Relaxed surfaces of Ti4CuTe8 (P3m1)

Miller indices refer to the conventional cell with roughly a = 7.8 Å, c = 6.7 Å. A slab's termination, or an adsorbate's site, needn't be the most stable one. Unless it was free, the lattice is the bulk crystal's, which may come from another functional.

A (0001) slab with Cl added as an adsorbate (ClCu2Te16Ti8), relaxed in RPBE with the first 13 atoms held:
27
Lattice="7.7304 0 0 -3.8652 6.6948 0 0 0 27.1404" pbc="T T F"
Te 1.801 1.04 7.495
Te 5.929 1.04 7.495
Te 0 4.463 7.504
Te 3.865 4.615 7.495
Cu 3.865 2.232 8.22
Ti 0 0 9.316
Ti -1.807 3.42 9.328
Ti 1.807 3.42 9.328
Ti 0 6.55 9.328
Te 0 2.22 11.031
Te 3.865 2.232 11.034
Te -1.943 5.585 11.031
Te 1.943 5.585 11.031
Cu 3.865 2.232 13.823
Te 1.77 1.022 14.619
Te 5.961 1.022 14.619
Te 0 4.463 14.56
Te 3.865 4.651 14.619
Ti 3.865 0.119 16.086
Ti 2.036 3.288 16.086
Ti 5.694 3.288 16.086
Te 3.865 2.232 17.892
Te 0 2.34 17.927
Te -1.838 5.525 17.927
Te 1.838 5.525 17.927
Ti 0 0 19.119
Cl 0 0 21.348
